Relaxed surfaces of Co3Si (P63/mmc)

Miller indices refer to the conventional cell with roughly a = 5.0 Å, c = 4.0 Å. A slab's termination, or an adsorbate's site, needn't be the most stable one. Unless it was free, the lattice is the bulk crystal's, which may come from another functional.

A (0001) slab (18 Co and 6 Si atoms, net moment 20.9 μB), relaxed in RPBE:
24
Lattice="5.0146 0 0 -2.5073 4.3428 0 0 0 24.0855" pbc="T T F"
Si 0 2.895 6.943
Co 1.254 0.724 7.036
Co 3.76 0.724 7.036
Co 2.507 2.895 7.036
Si 2.507 1.448 9.045
Co 0 1.471 9.017
Co -1.233 3.607 9.017
Co 1.233 3.607 9.017
Co 1.262 0.728 11.029
Co 3.753 0.728 11.029
Co 2.507 2.886 11.029
Si 0 2.895 11.054
Si 2.507 1.448 13.032
Co 0 1.457 13.056
Co -1.246 3.614 13.056
Co 1.246 3.614 13.056
Si 0 2.895 15.04
Co 1.274 0.736 15.069
Co 3.741 0.736 15.069
Co 2.507 2.872 15.069
Co 0 1.448 17.05
Co -1.253 3.619 17.05
Co 1.253 3.619 17.05
Si 2.507 1.448 17.142

A (0001) slab with N added as an adsorbate (54 Co, 1 N and 18 Si atoms, net moment 57.9 μB), relaxed in RPBE with the first 36 atoms held:
73
Lattice="0 8.6855 0 -7.5219 4.3428 0 0 0 24.0855" pbc="T T F"
Si -5.015 2.895 5.693
Si 0 2.895 5.693
Si -2.507 7.238 5.693
Co -1.254 0.724 5.786
Co -2.507 2.895 5.786
Co -6.268 5.067 5.786
Co -3.762 5.067 5.786
Co -1.253 5.067 5.786
Co -5.015 7.237 5.786
Co 0 7.237 5.786
Co -6.269 9.41 5.786
Co -3.76 9.41 5.786
Si -2.507 1.448 7.795
Co 0 1.471 7.767
Co -6.248 3.607 7.767
Co -3.781 3.607 7.767
Co -1.233 3.607 7.767
Si -5.015 5.79 7.795
Co -2.507 5.814 7.767
Si 0 5.79 7.795
Co -6.289 7.95 7.767
Co -3.741 7.95 7.767
Co -1.274 7.95 7.767
Co -5.015 10.157 7.767
Co -1.262 0.728 9.779
Si -5.015 2.895 9.804
Co -2.507 2.886 9.779
Si 0 2.895 9.804
Co -6.26 5.071 9.779
Co -3.769 5.071 9.779
Co -1.246 5.071 9.779
Co -5.015 7.229 9.779
Si -2.507 7.238 9.804
Co 0 7.229 9.779
Co -6.276 9.414 9.779
Co -3.753 9.414 9.779
Si -2.504 1.446 11.792
Co -6.25 3.609 11.81
Co -3.779 3.609 11.81
Co -1.256 3.599 11.804
Co -7.503 5.799 11.804
Si -5.015 5.794 11.792
Co -2.526 5.799 11.804
Si -0.003 5.788 11.792
Co -1.252 7.941 11.804
Co -6.285 7.974 11.804
Co -3.744 7.974 11.804
Co -5.015 10.154 11.81
Co -1.265 0.73 13.78
Co -2.522 2.878 13.827
Si 0 2.895 13.788
Co -6.246 5.062 13.827
Co -3.783 5.062 13.827
Co -1.242 5.073 13.78
Co -5.015 7.225 13.78
Si -2.507 7.238 13.788
Co -6.275 9.431 13.827
Co -3.754 9.431 13.827
Co -7.507 11.564 13.827
Si -5.015 2.895 13.868
Si -2.46 1.42 15.822
Co -1.261 3.616 15.767
Co -7.515 5.786 15.767
Si -5.015 5.845 15.822
Co -2.514 5.786 15.767
Si -0.047 5.763 15.822
Co -6.267 7.97 15.767
Co -3.762 7.97 15.767
Co -1.246 7.958 15.767
Co -6.26 3.614 15.914
Co -3.77 3.614 15.914
Co -5.015 10.143 15.914
N -5.015 2.895 16.926

A (0001) slab with N added as an adsorbate (54 Co, 1 N and 18 Si atoms, net moment 59.5 μB), relaxed in RPBE with the first 36 atoms held:
73
Lattice="0 8.6855 0 -7.5219 4.3428 0 0 0 24.0855" pbc="T T F"
Si -5.015 2.895 5.693
Si 0 2.895 5.693
Si -2.507 7.238 5.693
Co -1.254 0.724 5.786
Co -2.507 2.895 5.786
Co -6.268 5.067 5.786
Co -3.762 5.067 5.786
Co -1.253 5.067 5.786
Co -5.015 7.237 5.786
Co 0 7.237 5.786
Co -6.269 9.41 5.786
Co -3.76 9.41 5.786
Si -2.507 1.448 7.795
Co 0 1.471 7.767
Co -6.248 3.607 7.767
Co -3.781 3.607 7.767
Co -1.233 3.607 7.767
Si -5.015 5.79 7.795
Co -2.507 5.814 7.767
Si 0 5.79 7.795
Co -6.289 7.95 7.767
Co -3.741 7.95 7.767
Co -1.274 7.95 7.767
Co -5.015 10.157 7.767
Co -1.262 0.728 9.779
Si -5.015 2.895 9.804
Co -2.507 2.886 9.779
Si 0 2.895 9.804
Co -6.26 5.071 9.779
Co -3.769 5.071 9.779
Co -1.246 5.071 9.779
Co -5.015 7.229 9.779
Si -2.507 7.238 9.804
Co 0 7.229 9.779
Co -6.276 9.414 9.779
Co -3.753 9.414 9.779
Si -2.495 1.44 11.787
Co 0 1.454 11.836
Co -6.263 3.616 11.836
Co -3.776 3.614 11.794
Co -1.242 3.608 11.794
Si -5.027 5.783 11.787
Co -2.504 5.806 11.794
Si 0 5.805 11.787
Co -6.28 7.951 11.794
Co -3.746 7.957 11.794
Co -1.259 7.959 11.836
Co -5.018 10.149 11.794
Si -5.024 2.901 13.813
Co -2.517 2.878 13.787
Si 0 2.884 13.813
Co -3.771 5.084 13.787
Co -1.234 5.067 13.787
Co -5.005 7.22 13.787
Si -2.498 7.243 13.813
Co -6.288 9.41 13.787
Co -3.751 9.426 13.787
Co -1.268 0.732 13.866
Co -6.254 5.075 13.866
Co 0 7.221 13.866
Si -2.581 1.49 15.84
Co -3.79 3.64 15.769
Co -1.258 3.583 15.769
Si 0 5.705 15.84
Si -4.941 5.833 15.84
Co -2.474 5.805 15.769
Co -6.264 7.926 15.769
Co -3.732 7.983 15.769
Co -5.048 10.148 15.769
Co 0 1.417 15.966
Co -6.295 3.634 15.966
Co -1.227 7.977 15.966
N 0 0 17.04

A (0001) slab with O added as an adsorbate (54 Co, 1 O and 18 Si atoms, net moment 61.9 μB), relaxed in RPBE with the first 36 atoms held:
73
Lattice="0 8.6855 0 -7.5219 4.3428 0 0 0 24.0855" pbc="T T F"
Si -5.015 2.895 5.693
Si 0 2.895 5.693
Si -2.507 7.238 5.693
Co -1.254 0.724 5.786
Co -2.507 2.895 5.786
Co -6.268 5.067 5.786
Co -3.762 5.067 5.786
Co -1.253 5.067 5.786
Co -5.015 7.237 5.786
Co 0 7.237 5.786
Co -6.269 9.41 5.786
Co -3.76 9.41 5.786
Si -2.507 1.448 7.795
Co 0 1.471 7.767
Co -6.248 3.607 7.767
Co -3.781 3.607 7.767
Co -1.233 3.607 7.767
Si -5.015 5.79 7.795
Co -2.507 5.814 7.767
Si 0 5.79 7.795
Co -6.289 7.95 7.767
Co -3.741 7.95 7.767
Co -1.274 7.95 7.767
Co -5.015 10.157 7.767
Co -1.262 0.728 9.779
Si -5.015 2.895 9.804
Co -2.507 2.886 9.779
Si 0 2.895 9.804
Co -6.26 5.071 9.779
Co -3.769 5.071 9.779
Co -1.246 5.071 9.779
Co -5.015 7.229 9.779
Si -2.507 7.238 9.804
Co 0 7.229 9.779
Co -6.276 9.414 9.779
Co -3.753 9.414 9.779
Si -2.509 1.449 11.793
Co -0.01 1.454 11.816
Co -6.259 3.614 11.798
Co -3.764 3.609 11.814
Co -1.245 3.614 11.805
Si -5.02 5.781 11.768
Co -2.509 5.81 11.797
Co -6.286 7.953 11.797
Co -3.752 7.957 11.805
Co -1.264 7.968 11.816
Si -7.516 10.143 11.768
Co -5.008 10.14 11.814
Si -5.017 2.897 13.79
Co -2.489 2.871 13.833
Si -0.003 2.868 13.807
Co -6.244 5.072 13.82
Co -3.773 5.089 13.798
Co -1.229 5.093 13.788
Co -5.025 7.204 13.788
Si -2.485 7.254 13.807
Co -6.293 9.408 13.798
Co -3.731 9.406 13.833
Co -7.515 11.557 13.82
Co -1.275 0.736 13.866
Co -6.251 3.609 15.799
Co -3.783 3.656 15.782
Co -1.223 3.704 15.758
Co -2.523 5.782 15.801
Co -3.819 7.892 15.758
Co -6.269 7.98 15.801
Co -5.058 10.134 15.782
Si -2.693 1.555 15.935
Co -7.473 5.826 15.854
Si -5.03 5.772 15.895
Co -1.26 7.902 15.854
Si -7.514 10.155 15.895
O -1.495 0.863 16.937

A (0001) slab with O added as an adsorbate (54 Co, 1 O and 18 Si atoms, net moment 62.1 μB), relaxed in RPBE with the first 36 atoms held:
73
Lattice="0 8.6855 0 -7.5219 4.3428 0 0 0 24.0855" pbc="T T F"
Si -5.015 2.895 5.693
Si 0 2.895 5.693
Si -2.507 7.238 5.693
Co -1.254 0.724 5.786
Co -2.507 2.895 5.786
Co -6.268 5.067 5.786
Co -3.762 5.067 5.786
Co -1.253 5.067 5.786
Co -5.015 7.237 5.786
Co 0 7.237 5.786
Co -6.269 9.41 5.786
Co -3.76 9.41 5.786
Si -2.507 1.448 7.795
Co 0 1.471 7.767
Co -6.248 3.607 7.767
Co -3.781 3.607 7.767
Co -1.233 3.607 7.767
Si -5.015 5.79 7.795
Co -2.507 5.814 7.767
Si 0 5.79 7.795
Co -6.289 7.95 7.767
Co -3.741 7.95 7.767
Co -1.274 7.95 7.767
Co -5.015 10.157 7.767
Co -1.262 0.728 9.779
Si -5.015 2.895 9.804
Co -2.507 2.886 9.779
Si 0 2.895 9.804
Co -6.26 5.071 9.779
Co -3.769 5.071 9.779
Co -1.246 5.071 9.779
Co -5.015 7.229 9.779
Si -2.507 7.238 9.804
Co 0 7.229 9.779
Co -6.276 9.414 9.779
Co -3.753 9.414 9.779
Si -2.497 1.442 11.785
Co 0 1.451 11.842
Co -6.265 3.617 11.842
Co -3.778 3.615 11.792
Co -1.242 3.606 11.792
Si -5.025 5.784 11.785
Co -2.502 5.807 11.792
Si 0 5.802 11.785
Co -6.28 7.948 11.792
Co -3.743 7.958 11.792
Co -1.257 7.96 11.842
Co -5.02 10.15 11.792
Si -5.028 2.903 13.814
Co -2.522 2.879 13.783
Si 0 2.88 13.814
Co -3.768 5.088 13.783
Co -1.232 5.062 13.783
Co -5 7.221 13.783
Si -2.494 7.245 13.814
Co -6.29 9.405 13.783
Co -3.754 9.43 13.783
Co -1.277 0.737 13.878
Co -6.245 5.08 13.878
Co 0 7.211 13.878
Si -2.616 1.51 15.848
Co -1.274 3.576 15.773
Co -3.788 3.658 15.773
Si 0 5.665 15.848
Co -2.46 5.794 15.773
Si -4.906 5.853 15.848
Co -6.248 7.919 15.773
Co -3.734 8.001 15.773
Co -5.062 10.137 15.773
Co 0 1.452 15.928
Co -6.264 3.617 15.928
Co -1.258 7.959 15.928
O 0 0 17.115
